Relaxed structures from a DFT study of interstitial H in amorphous In-Ga-Zn oxide (In:Ga:Zn = 1:4:1)

They can include metastable forms and reference structures, such as a clean host or a free molecule. Learned potentials proposed many of the starting structures, and made any amorphous part.

A periodic cell (Ga48HIn12O102Zn12, charge +1), relaxed in HSE06:
175
Lattice="12.9534 0 0 0 12.9534 0 0 0 12.9534" pbc="T T T"
Ga 8.244 7.361 0.002
O 3.675 12.046 0.012
O 12.217 5.24 0.062
O 4.716 5.445 0.182
O 1.7 8.999 0.318
Ga 0.254 10.127 0.351
O 8.821 9.108 0.539
O 9.937 6.532 0.781
O 2.665 3.418 0.89
Ga 2.909 5.326 0.99
O 7.361 6.394 1.39
Zn 10.588 8.311 1.353
Zn 7.34 10.006 1.472
O 1.272 0.286 1.566
In 7.199 1.751 1.595
O 5.921 3.366 1.714
O 10.245 3.708 1.719
Ga 9.699 12.479 1.654
Zn 5.495 6.789 1.758
O 9.19 1.3 1.86
Zn 2.801 8.773 1.929
In 2.93 12.028 1.907
In 12.409 4.675 1.988
O 3.566 6.829 2.086
O 0.608 10.788 2.079
O 11.383 0.117 2.185
O 12.716 2.665 2.233
O 1.449 5.317 2.307
O 8.285 11.538 2.349
Ga 10.919 2.032 2.487
In 1.832 2.17 2.474
O 3.771 10.311 2.467
In 9.221 5.427 2.574
O 3.594 0.873 2.784
O 6.346 8.876 2.775
Ga 12.95 12.448 2.937
O 11.243 8.857 3.038
O 1.555 8.131 3.32
O 6.569 0.781 3.367
Zn 6.13 4.376 3.383
O 11.268 5.607 3.442
Ga 2.23 6.485 3.473
O 8.933 7.285 3.598
In 0.115 9.472 3.733
Ga 4.924 1.446 3.87
O 8.009 4.165 3.9
O 5.854 6.301 3.943
Ga 7.169 7.634 3.866
Zn 4.962 9.86 3.905
Ga 7.666 12.293 3.909
O 1.078 0.587 4.063
O 4.732 3.242 4.178
O 11.128 2.033 4.335
O 1.641 3.264 4.34
Ga 10.067 8.506 4.387
O 12.344 11.384 4.387
O 3.234 5.665 4.806
O 6.558 11.128 4.816
Zn 0.081 2.108 4.857
Ga 3.219 3.816 5.038
O 9.218 9.981 5.029
O 9.103 12.744 4.955
Ga 11.716 6.019 5.13
O 4.054 8.443 5.114
Zn 2.569 12.842 5.131
H 0.938 5.073 5.154
O 3.592 11.126 5.257
O 0.687 5.984 5.402
Ga 4.651 6.733 5.381
O 4.379 0.825 5.565
Ga 10.116 1.246 5.604
O 11.221 7.718 5.628
Ga 8.03 3.826 5.727
O 7.225 8.141 5.661
O 1.058 9.66 5.697
Ga 2.885 9.57 6.028
Ga 7.527 9.929 6.057
Ga 0.114 11.243 6.083
Ga 9.977 11.397 6.106
O 11.328 4.84 6.442
In 5.218 11.909 6.38
O 9.168 2.514 6.492
O 8.469 5.432 6.518
O 6.61 2.943 6.559
O 1.343 12.477 6.625
O 10.822 0.039 6.831
O 12.692 2.071 6.788
O 3.508 3.257 6.753
O 11.528 10.538 6.809
Ga 5.039 2.054 6.921
O 5.391 6.086 6.93
O 5.928 10.067 7.08
Ga 1.273 6.131 7.295
O 8.66 10.812 7.326
O 6.35 0.448 7.444
In 7.219 6.884 7.36
Ga 12.238 3.66 7.579
In 11.616 8.688 7.55
O 0.996 4.377 7.74
O 2.978 6.445 7.713
Ga 0.658 0.756 7.772
O 2.938 9.403 7.871
In 9.975 5.577 7.952
In 7.877 1.784 8.054
O 0.136 7.309 8.091
O 4.245 11.973 8.241
Ga 2.403 3.249 8.28
O 10.102 7.639 8.391
Ga 4.483 5.435 8.503
O 4.418 1.7 8.665
Ga 10.938 0.156 8.768
O 7.265 8.441 8.784
O 12.732 12.473 8.798
Ga 6.135 9.881 8.865
O 9.068 0.177 8.952
O 1.487 1.836 8.957
O 5.951 4.233 8.99
O 11.254 4.335 8.98
Zn 3.343 7.867 9.046
Ga 3.295 10.71 9.077
Ga 8.546 11.361 9.095
Ga 5.513 0.086 9.178
O 8.245 6.12 9.162
O 8.607 3.339 9.311
O 3.454 4.143 9.438
O 11.422 1.829 9.469
O 12.416 9.53 9.594
O 6.777 11.479 9.568
Ga 8.827 7.989 9.749
Ga 4.956 2.951 9.899
Ga 7.469 4.67 9.934
O 4.718 6.704 9.857
Ga 0.184 7.873 9.895
O 6.619 1.573 10.005
Ga 10.273 3.151 10.105
O 4.707 9.664 10.058
O 9.079 9.89 10.159
Ga 12.9 11.237 10.207
O 2.048 11.415 10.191
O 1.924 8.097 10.373
O 10.968 11.916 10.432
Zn 0.237 2.07 10.55
O 4.692 12.709 10.831
O 12.398 6.523 10.89
O 1.221 3.666 11.244
Ga 2.915 12.584 11.334
O 9.477 7.363 11.398
Ga 7.579 1.479 11.54
O 9.428 1.652 11.495
O 10.048 4.406 11.474
O 6.643 5.065 11.522
Ga 5.359 6.478 11.58
Ga 10.68 0.297 11.691
O 2.021 1.167 11.722
O 4.567 2.94 11.728
Ga 0.572 5.284 11.756
O 6.727 7.819 11.822
Ga 5.481 9.216 11.759
In 10.019 10.119 11.946
Ga 10.777 6.052 12.019
O 12.082 1.379 12.071
Ga 2.711 2.865 12.081
Ga 2.451 7.869 12.081
O 0.259 11.488 12.065
O 4.245 8.003 12.366
Ga 5.47 12.182 12.432
O 2.063 6.102 12.467
O 7.534 2.928 12.718
Zn 0.464 0.355 12.849
O 6.154 10.528 12.809
O 6.783 0.415 12.881
Zn 9.517 3.28 12.94
Ga 5.853 3.937 12.876
O 11.628 9.273 12.94
O 9.915 12.009 12.864

A periodic cell (Ga48HIn12O102Zn12, charge +1), relaxed in r2SCAN:
175
Lattice="12.9534 0 0 0 12.9534 0 0 0 12.9534" pbc="T T T"
O 11.639 9.25 -0.001
O 3.657 11.991 0.034
O 12.213 5.276 0.06
O 4.704 5.461 0.183
O 1.662 8.912 0.414
Ga 0.259 10.113 0.38
O 8.811 9.105 0.529
O 9.905 6.515 0.765
O 2.663 3.448 0.902
Ga 2.88 5.354 1.062
Zn 10.545 8.296 1.337
O 7.335 6.403 1.4
Zn 7.339 9.997 1.478
O 1.27 0.262 1.562
In 7.209 1.794 1.631
Ga 9.684 12.456 1.639
O 5.893 3.392 1.724
O 10.255 3.693 1.708
Zn 5.467 6.698 1.774
O 9.193 1.283 1.875
Zn 3.013 8.626 1.867
In 2.883 11.945 1.933
In 12.362 4.614 1.971
O 11.383 0.089 2.143
O 0.61 10.786 2.121
O 12.725 2.607 2.2
O 3.555 6.78 2.181
O 1.37 5.351 2.324
H 0.865 7.618 2.25
In 1.871 2.129 2.438
O 8.286 11.514 2.356
Ga 10.923 1.995 2.469
O 3.711 10.222 2.526
In 9.224 5.421 2.584
O 3.615 0.795 2.79
O 6.333 8.914 2.796
Ga 12.932 12.461 2.948
O 11.203 8.888 3.001
O 1.279 7.958 3.062
O 6.594 0.782 3.39
Zn 6.113 4.371 3.407
O 11.292 5.662 3.414
O 8.921 7.295 3.568
Ga 1.941 6.281 3.787
Ga 7.157 7.639 3.843
In 0.028 9.529 3.767
Ga 4.932 1.408 3.881
O 8.008 4.122 3.876
Zn 4.972 9.871 3.938
Ga 7.686 12.289 3.916
O 5.865 6.289 3.955
O 1.078 0.544 4.077
O 4.758 3.202 4.2
O 11.161 2.025 4.318
O 1.706 3.176 4.273
Ga 10.041 8.511 4.374
O 12.253 11.438 4.418
Zn 0.117 2.13 4.828
O 3.281 5.587 4.839
O 6.564 11.133 4.825
O 9.213 10 5.015
O 9.123 12.76 4.957
Ga 3.223 3.752 5.059
Ga 11.878 6.103 5.074
O 3.964 8.402 5.069
Zn 2.589 12.835 5.121
O 3.626 11.118 5.249
O 0.776 6.319 5.307
Ga 4.645 6.719 5.38
O 4.38 0.812 5.585
Ga 10.15 1.261 5.607
O 11.238 7.779 5.588
O 7.22 8.144 5.645
O 1.078 9.709 5.603
Ga 8.04 3.813 5.713
Ga 2.896 9.584 6.035
Ga 7.53 9.928 6.058
Ga 0.109 11.296 6.088
Ga 9.996 11.406 6.093
O 11.421 4.924 6.381
In 5.238 11.913 6.4
O 9.21 2.538 6.499
O 8.49 5.436 6.468
O 6.63 2.936 6.57
O 1.383 12.478 6.644
O 10.849 0.049 6.836
O 12.719 2.087 6.761
O 3.526 3.234 6.779
O 11.548 10.563 6.834
Ga 5.053 2.046 6.941
O 5.409 6.07 6.923
Ga 1.318 6.197 7.123
O 5.909 10.039 7.08
In 7.239 6.877 7.345
O 8.659 10.828 7.313
O 6.366 0.444 7.464
Ga 12.305 3.72 7.497
In 11.645 8.688 7.528
O 1.05 4.441 7.654
O 3.005 6.485 7.694
Ga 0.679 0.781 7.772
In 10.017 5.59 7.885
O 2.882 9.423 7.872
In 7.902 1.783 8.062
O 0.176 7.318 8.062
Ga 2.393 3.3 8.284
O 4.248 11.978 8.258
O 10.101 7.654 8.352
Ga 4.487 5.456 8.501
O 4.431 1.694 8.693
Ga 10.957 0.14 8.773
O 7.258 8.432 8.785
O 12.759 12.484 8.802
O 11.288 4.324 8.917
Ga 6.124 9.868 8.873
O 9.086 0.169 8.971
O 1.479 1.881 8.966
O 5.962 4.25 8.998
Zn 3.332 7.88 9.043
O 8.28 6.114 9.145
Ga 3.283 10.721 9.085
Ga 8.539 11.359 9.088
Ga 5.518 0.09 9.21
O 8.623 3.344 9.309
O 11.425 1.805 9.505
O 3.459 4.168 9.453
O 12.419 9.531 9.601
O 6.77 11.47 9.578
Ga 8.838 7.986 9.726
Ga 4.961 2.967 9.907
Ga 7.491 4.68 9.939
O 4.701 6.723 9.875
Ga 0.199 7.865 9.861
O 6.633 1.573 10.024
Ga 10.305 3.172 10.067
O 4.684 9.657 10.063
O 9.085 9.885 10.132
Ga 12.923 11.234 10.218
O 2.041 11.427 10.205
O 1.929 8.136 10.382
O 11.001 11.899 10.451
Zn 0.234 2.073 10.558
O 12.402 6.523 10.864
O 4.69 12.716 10.865
O 1.217 3.673 11.243
O 10.062 4.414 11.448
O 9.484 7.386 11.388
Ga 2.908 12.587 11.366
O 9.426 1.657 11.524
O 6.664 5.09 11.533
Ga 7.578 1.48 11.571
Ga 5.35 6.486 11.591
Ga 10.679 0.302 11.691
O 2.024 1.183 11.746
O 4.577 2.952 11.74
Ga 0.572 5.295 11.754
O 6.709 7.833 11.819
Ga 5.463 9.235 11.775
In 10.046 10.107 11.917
Ga 10.776 6.067 12.001
O 12.079 1.393 12.092
Ga 2.717 2.894 12.085
Ga 2.431 7.87 12.088
O 0.287 11.474 12.096
O 4.218 8.044 12.431
O 2.06 6.104 12.495
Ga 5.462 12.192 12.474
O 7.543 2.95 12.737
O 6.157 10.535 12.833
O 9.89 12.001 12.844
Zn 0.449 0.356 12.859
O 6.772 0.431 12.922
Zn 9.54 3.277 12.916
Ga 5.859 3.956 12.882
Ga 8.219 7.358 12.949

A periodic cell (Ga48HIn12O102Zn12, charge +1), relaxed in HSE06:
175
Lattice="12.9534 0 0 0 12.9534 0 0 0 12.9534" pbc="T T T"
Ga 8.217 7.354 0.004
O 11.618 9.264 0.001
O 3.673 12.013 0.026
O 12.217 5.292 0.078
O 4.704 5.457 0.179
O 1.645 8.902 0.408
Ga 0.25 10.107 0.364
O 8.806 9.103 0.531
O 9.906 6.518 0.777
O 2.657 3.452 0.909
Ga 2.874 5.361 1.067
Zn 10.544 8.304 1.35
O 7.337 6.41 1.405
Zn 7.341 10.007 1.484
O 1.281 0.262 1.558
In 7.203 1.776 1.608
Ga 9.689 12.475 1.637
O 5.917 3.388 1.714
O 10.253 3.698 1.718
Zn 5.464 6.696 1.764
O 9.188 1.296 1.866
Zn 2.995 8.638 1.866
In 2.915 11.979 1.917
In 12.361 4.615 1.976
O 0.582 10.79 2.096
O 11.379 0.107 2.159
O 12.724 2.619 2.221
O 3.554 6.789 2.164
O 1.362 5.359 2.329
H 0.873 7.612 2.261
In 1.867 2.129 2.436
O 8.297 11.53 2.356
Ga 10.918 2.006 2.485
O 3.679 10.244 2.534
In 9.238 5.427 2.598
O 3.623 0.813 2.78
O 6.341 8.93 2.815
Ga 12.937 12.467 2.935
O 11.224 8.849 3.028
O 1.279 7.956 3.07
O 6.594 0.779 3.371
Zn 6.136 4.364 3.406
O 11.296 5.649 3.422
O 8.919 7.299 3.57
In 0.042 9.547 3.74
Ga 1.92 6.274 3.8
Ga 7.156 7.644 3.85
Ga 4.941 1.411 3.876
O 8.023 4.148 3.898
Zn 4.959 9.876 3.935
Ga 7.693 12.296 3.917
O 5.864 6.295 3.953
O 1.091 0.539 4.066
O 4.773 3.202 4.2
O 11.153 2.022 4.329
O 1.723 3.166 4.263
Ga 10.043 8.503 4.389
O 12.274 11.436 4.402
Zn 0.121 2.12 4.821
O 3.275 5.59 4.833
O 6.579 11.146 4.835
Ga 3.235 3.752 5.045
O 9.224 9.999 5.018
O 9.126 12.755 4.965
Ga 11.865 6.101 5.081
O 3.971 8.406 5.078
Zn 2.596 12.838 5.138
O 0.762 6.313 5.315
O 3.64 11.121 5.266
Ga 4.643 6.72 5.37
O 4.398 0.809 5.577
Ga 10.148 1.251 5.615
O 11.196 7.749 5.624
O 1.095 9.717 5.574
Ga 8.044 3.813 5.729
O 7.24 8.145 5.652
Ga 2.903 9.588 6.036
Ga 7.542 9.931 6.056
Ga 0.117 11.286 6.069
Ga 10 11.401 6.1
O 11.407 4.921 6.381
In 5.253 11.913 6.403
O 9.194 2.519 6.501
O 8.48 5.433 6.492
O 6.629 2.939 6.582
O 1.364 12.483 6.638
O 10.85 0.041 6.84
O 12.716 2.09 6.759
O 3.513 3.216 6.762
O 11.561 10.545 6.809
Ga 5.055 2.045 6.937
O 5.395 6.102 6.931
Ga 1.301 6.194 7.132
O 5.933 10.049 7.082
In 7.231 6.88 7.346
O 8.681 10.807 7.323
O 6.372 0.447 7.46
Ga 12.288 3.718 7.491
In 11.634 8.689 7.537
O 1.03 4.441 7.654
O 2.986 6.476 7.7
Ga 0.666 0.782 7.769
In 10.017 5.611 7.878
O 2.895 9.43 7.871
In 7.897 1.781 8.067
O 0.166 7.325 8.063
Ga 2.382 3.302 8.261
O 4.267 11.973 8.254
O 10.12 7.65 8.387
Ga 4.476 5.465 8.505
O 4.441 1.692 8.685
Ga 10.954 0.151 8.778
O 7.266 8.425 8.79
O 12.756 12.494 8.81
O 11.257 4.321 8.897
Ga 6.14 9.868 8.87
O 9.084 0.166 8.958
O 1.473 1.886 8.95
O 5.945 4.258 8.999
Zn 3.306 7.875 9.042
O 8.277 6.111 9.136
Ga 3.301 10.723 9.085
Ga 8.553 11.353 9.092
Ga 5.529 0.091 9.201
O 8.603 3.329 9.334
O 3.451 4.16 9.428
O 11.416 1.815 9.508
O 12.426 9.53 9.592
O 6.786 11.466 9.569
Ga 8.838 7.978 9.738
Ga 4.946 2.971 9.896
Ga 7.477 4.683 9.926
O 4.681 6.72 9.884
Ga 0.186 7.86 9.865
O 6.631 1.567 10.019
Ga 10.295 3.18 10.063
O 4.702 9.661 10.058
O 9.089 9.881 10.152
Ga 12.915 11.233 10.207
O 2.059 11.432 10.199
O 1.911 8.122 10.389
O 10.993 11.907 10.441
Zn 0.237 2.078 10.556
O 12.398 6.52 10.876
O 4.704 12.705 10.853
O 1.214 3.676 11.259
O 9.461 7.355 11.398
Ga 2.926 12.594 11.35
O 9.425 1.643 11.53
O 10.095 4.396 11.463
O 6.654 5.083 11.522
Ga 7.582 1.483 11.557
Ga 5.346 6.48 11.591
Ga 10.685 0.301 11.685
O 2.042 1.182 11.743
O 4.566 2.963 11.728
Ga 0.567 5.295 11.767
O 6.696 7.825 11.832
Ga 5.46 9.226 11.771
In 10.023 10.115 11.94
Ga 10.771 6.059 12.016
O 12.096 1.368 12.082
Ga 2.713 2.897 12.093
Ga 2.425 7.865 12.089
O 0.29 11.457 12.075
O 4.208 8.049 12.422
O 2.054 6.103 12.502
Ga 5.474 12.187 12.457
O 7.537 2.943 12.726
Zn 0.474 0.335 12.839
O 6.148 10.529 12.827
O 6.777 0.428 12.906
Zn 9.535 3.266 12.921
Ga 5.857 3.953 12.874
O 9.911 12.003 12.851

A periodic cell (Ga48HIn12O102Zn12, charge +1), relaxed in r2SCAN:
175
Lattice="12.9534 0 0 0 12.9534 0 0 0 12.9534" pbc="T T T"
O 12.203 5.208 0.013
O 4.717 5.472 0.129
O 3.636 12.108 0.061
O 1.759 9.067 0.347
Ga 0.272 10.127 0.362
O 8.82 9.122 0.525
O 2.719 3.533 0.75
O 9.945 6.535 0.762
Ga 2.912 5.434 1.039
Zn 10.576 8.319 1.337
O 7.354 6.396 1.366
Zn 7.334 9.992 1.481
In 7.183 1.802 1.638
O 1.2 0.366 1.671
O 5.847 3.384 1.706
O 10.237 3.708 1.703
Zn 5.488 6.779 1.735
Ga 9.657 12.472 1.669
O 9.161 1.292 1.94
In 2.832 11.96 1.934
In 12.349 4.715 1.963
Zn 2.828 8.647 1.997
O 3.599 6.822 2.119
O 0.634 10.808 2.103
O 11.364 0.112 2.16
In 1.846 2.399 2.223
O 12.699 2.69 2.232
O 1.446 5.206 2.371
O 8.266 11.513 2.368
Ga 10.901 2.031 2.472
O 3.71 10.26 2.518
In 9.191 5.441 2.561
O 6.324 8.884 2.781
O 3.443 0.862 2.85
Ga 12.882 12.393 2.934
O 11.204 8.948 2.997
O 1.432 8.025 3.213
O 6.503 0.739 3.356
Zn 6.088 4.37 3.38
O 11.254 5.671 3.422
O 8.918 7.316 3.55
H 1.913 0.696 3.716
Ga 1.879 6.359 3.76
In 0.101 9.435 3.755
Ga 4.856 1.397 3.873
O 7.99 4.113 3.853
O 5.87 6.273 3.942
Ga 7.153 7.631 3.858
Zn 4.945 9.836 3.923
Ga 7.656 12.294 3.918
O 1.162 0.334 4.234
O 1.758 2.98 4.25
O 4.752 3.192 4.208
O 11.19 1.976 4.32
Ga 10.053 8.526 4.355
O 12.283 11.388 4.415
Zn 0.106 2.175 4.817
O 3.235 5.577 4.787
O 6.578 11.103 4.829
Ga 3.2 3.756 5.032
O 9.22 9.999 5.03
O 9.101 12.766 4.957
Ga 11.848 6.088 5.086
O 4.018 8.382 5.104
O 0.736 6.225 5.321
Ga 4.623 6.67 5.344
O 3.671 11.043 5.321
Zn 2.689 12.703 5.498
O 4.395 0.773 5.603
Ga 10.139 1.254 5.611
O 11.225 7.772 5.584
Ga 8.023 3.813 5.692
O 7.245 8.121 5.654
O 1.075 9.679 5.681
Ga 2.901 9.508 6.065
Ga 7.549 9.898 6.065
Ga 0.096 11.234 6.102
Ga 9.978 11.409 6.107
O 11.378 4.887 6.372
In 5.317 11.87 6.421
O 9.202 2.542 6.481
O 6.625 2.91 6.548
O 8.467 5.427 6.461
O 12.717 2.087 6.752
O 3.494 3.211 6.755
O 1.317 12.42 6.769
O 10.827 0.054 6.855
Ga 5.045 2.046 6.926
O 5.399 6.017 6.883
O 11.52 10.565 6.861
Ga 1.302 6.181 7.122
O 5.934 9.998 7.096
In 7.206 6.857 7.349
O 8.644 10.836 7.322
O 6.387 0.425 7.474
Ga 12.285 3.718 7.505
In 11.646 8.677 7.517
O 1.031 4.428 7.67
O 2.996 6.457 7.68
Ga 0.617 0.791 7.815
In 10 5.59 7.874
O 2.902 9.395 7.904
In 7.901 1.781 8.049
O 0.175 7.317 8.066
O 4.237 11.973 8.237
Ga 2.384 3.292 8.279
O 10.111 7.65 8.358
Ga 4.49 5.432 8.472
O 4.436 1.679 8.67
Ga 10.923 0.141 8.806
O 7.266 8.414 8.787
O 11.279 4.337 8.923
Ga 6.13 9.842 8.889
O 12.716 12.512 8.867
O 9.065 0.167 8.993
O 1.474 1.877 8.979
O 5.983 4.237 8.961
Zn 3.336 7.847 9.044
O 8.283 6.109 9.132
Ga 3.29 10.713 9.098
Ga 8.526 11.353 9.098
Ga 5.513 0.073 9.205
O 8.623 3.331 9.297
O 3.478 4.14 9.441
O 11.414 1.817 9.508
O 12.429 9.551 9.613
O 6.757 11.46 9.584
Ga 8.843 7.983 9.725
O 4.745 6.712 9.818
Ga 5.009 2.946 9.873
Ga 7.5 4.676 9.926
Ga 0.205 7.884 9.862
O 6.63 1.568 10.022
Ga 10.297 3.185 10.069
O 4.69 9.667 10.073
O 9.076 9.884 10.137
Ga 12.921 11.247 10.247
O 2.041 11.437 10.21
O 1.938 8.117 10.377
O 10.974 11.895 10.501
Zn 0.217 2.088 10.572
O 12.394 6.55 10.87
O 4.675 12.707 10.858
O 1.219 3.717 11.166
O 10.024 4.436 11.433
O 9.489 7.384 11.382
Ga 2.889 12.619 11.361
O 9.422 1.669 11.537
O 6.678 5.093 11.508
Ga 7.573 1.488 11.575
Ga 5.37 6.5 11.553
Ga 10.677 0.316 11.727
O 4.608 2.942 11.695
Ga 0.582 5.326 11.734
O 2.009 1.223 11.754
O 6.739 7.852 11.797
Ga 5.481 9.244 11.778
Ga 2.746 2.948 11.943
In 10.046 10.142 11.918
Ga 10.78 6.073 11.986
O 12.077 1.415 12.116
Ga 2.454 7.92 12.094
O 0.29 11.532 12.116
O 4.254 8.01 12.354
O 2.025 6.167 12.513
Ga 5.441 12.211 12.483
O 7.535 2.958 12.745
Zn 0.454 0.392 12.906
O 6.764 0.44 12.922
Zn 9.523 3.307 12.91
Ga 5.855 3.971 12.864
Ga 8.242 7.375 12.933
O 11.649 9.278 12.936
O 6.128 10.552 12.852
O 9.876 12.025 12.878

A periodic cell (Ga48HIn12O102Zn12, charge +1), relaxed in HSE06:
175
Lattice="12.9534 0 0 0 12.9534 0 0 0 12.9534" pbc="T T T"
O 12.21 5.24 0.036
O 4.718 5.467 0.132
O 3.647 12.12 0.054
O 1.737 9.046 0.34
Ga 0.266 10.121 0.346
O 8.817 9.122 0.527
O 2.711 3.529 0.766
O 9.942 6.539 0.772
Ga 2.904 5.436 1.044
Zn 10.578 8.325 1.345
O 7.359 6.401 1.376
Zn 7.338 10.001 1.489
In 7.177 1.784 1.617
O 1.21 0.364 1.661
O 5.872 3.379 1.699
O 10.231 3.713 1.713
Zn 5.487 6.764 1.73
Ga 9.663 12.489 1.666
O 9.157 1.304 1.927
In 2.851 11.979 1.918
In 12.348 4.716 1.969
Zn 2.815 8.649 1.991
O 3.598 6.824 2.107
O 0.618 10.811 2.079
O 11.36 0.127 2.178
In 1.833 2.39 2.222
O 12.695 2.699 2.235
O 1.434 5.224 2.371
O 8.277 11.53 2.368
Ga 10.896 2.043 2.485
O 3.679 10.275 2.528
In 9.201 5.449 2.574
O 6.336 8.902 2.805
O 3.444 0.857 2.854
Ga 12.886 12.395 2.918
O 11.227 8.909 3.021
O 1.44 8.031 3.231
O 6.505 0.739 3.342
Zn 6.107 4.358 3.385
O 11.257 5.661 3.427
O 8.916 7.317 3.558
H 1.925 0.685 3.703
In 0.119 9.452 3.733
Ga 1.867 6.36 3.766
Ga 4.861 1.391 3.871
O 8.002 4.137 3.875
O 5.869 6.277 3.944
Ga 7.153 7.634 3.867
Zn 4.931 9.835 3.92
Ga 7.664 12.302 3.92
O 1.171 0.333 4.216
O 1.761 2.98 4.233
O 4.754 3.185 4.201
O 11.186 1.978 4.328
Ga 10.056 8.519 4.369
O 12.308 11.383 4.396
Zn 0.111 2.163 4.818
O 3.229 5.576 4.784
O 6.596 11.121 4.844
Ga 3.203 3.752 5.016
O 9.232 10 5.032
O 9.107 12.763 4.963
Ga 11.84 6.089 5.088
O 4.023 8.383 5.115
O 0.725 6.228 5.324
Ga 4.619 6.668 5.338
O 3.688 11.046 5.338
Zn 2.698 12.701 5.501
O 4.411 0.769 5.599
Ga 10.14 1.249 5.616
O 11.189 7.747 5.616
Ga 8.025 3.814 5.707
O 7.264 8.124 5.662
O 1.096 9.692 5.661
Ga 2.91 9.512 6.069
Ga 7.562 9.903 6.063
Ga 0.107 11.23 6.085
Ga 9.984 11.407 6.114
O 11.367 4.891 6.37
In 5.332 11.871 6.428
O 9.186 2.524 6.482
O 8.457 5.424 6.484
O 6.621 2.914 6.559
O 3.477 3.192 6.734
O 12.713 2.093 6.753
O 11.535 10.551 6.836
O 1.301 12.437 6.752
O 10.831 0.049 6.856
Ga 5.043 2.045 6.922
O 5.388 6.05 6.895
Ga 1.287 6.182 7.124
O 5.96 10.009 7.101
O 8.669 10.817 7.332
In 7.201 6.863 7.35
O 6.392 0.428 7.473
Ga 12.27 3.721 7.498
In 11.636 8.68 7.523
O 1.012 4.432 7.668
O 2.978 6.449 7.682
Ga 0.609 0.795 7.812
In 9.999 5.613 7.865
O 2.92 9.401 7.906
In 7.895 1.781 8.054
O 0.167 7.327 8.064
O 4.257 11.967 8.238
Ga 2.371 3.298 8.256
O 10.127 7.648 8.386
Ga 4.48 5.442 8.476
O 4.442 1.678 8.662
Ga 10.922 0.153 8.808
O 7.271 8.407 8.796
O 11.246 4.334 8.9
Ga 6.147 9.845 8.89
O 12.715 12.522 8.871
O 9.066 0.166 8.977
O 1.467 1.887 8.964
O 5.965 4.244 8.963
Zn 3.311 7.839 9.041
O 8.281 6.106 9.123
Ga 3.311 10.713 9.102
Ga 8.541 11.35 9.101
Ga 5.524 0.075 9.2
O 8.6 3.317 9.323
O 3.469 4.135 9.415
O 11.405 1.827 9.511
O 12.435 9.55 9.604
O 6.775 11.459 9.577
Ga 8.845 7.978 9.735
O 4.724 6.709 9.828
Ga 4.992 2.949 9.864
Ga 7.484 4.68 9.912
Ga 0.192 7.879 9.863
O 6.623 1.565 10.02
Ga 10.286 3.193 10.063
O 4.711 9.674 10.074
O 9.081 9.882 10.156
Ga 12.915 11.245 10.234
O 2.058 11.441 10.203
O 1.92 8.103 10.381
O 10.966 11.903 10.488
Zn 0.217 2.095 10.569
O 12.391 6.544 10.875
O 4.686 12.697 10.851
O 1.215 3.719 11.189
Ga 2.905 12.622 11.348
O 10.062 4.416 11.449
O 9.469 7.357 11.389
O 9.417 1.654 11.543
O 6.665 5.085 11.498
Ga 7.573 1.49 11.564
Ga 5.365 6.495 11.555
Ga 10.68 0.316 11.719
O 4.592 2.955 11.685
Ga 0.576 5.328 11.747
O 2.025 1.219 11.75
O 6.727 7.842 11.817
Ga 5.479 9.235 11.778
In 10.028 10.15 11.937
Ga 2.739 2.947 11.959
Ga 10.775 6.068 11.999
O 12.088 1.394 12.106
Ga 2.449 7.91 12.091
O 0.294 11.515 12.095
O 4.245 8.011 12.344
O 2.027 6.159 12.513
Ga 5.449 12.205 12.472
O 7.528 2.95 12.735
Zn 0.473 0.373 12.884
O 6.764 0.438 12.909
Zn 9.517 3.296 12.915
Ga 5.853 3.967 12.857
Ga 8.242 7.372 12.944
O 11.631 9.293 12.936
O 6.118 10.546 12.851
O 9.899 12.026 12.884
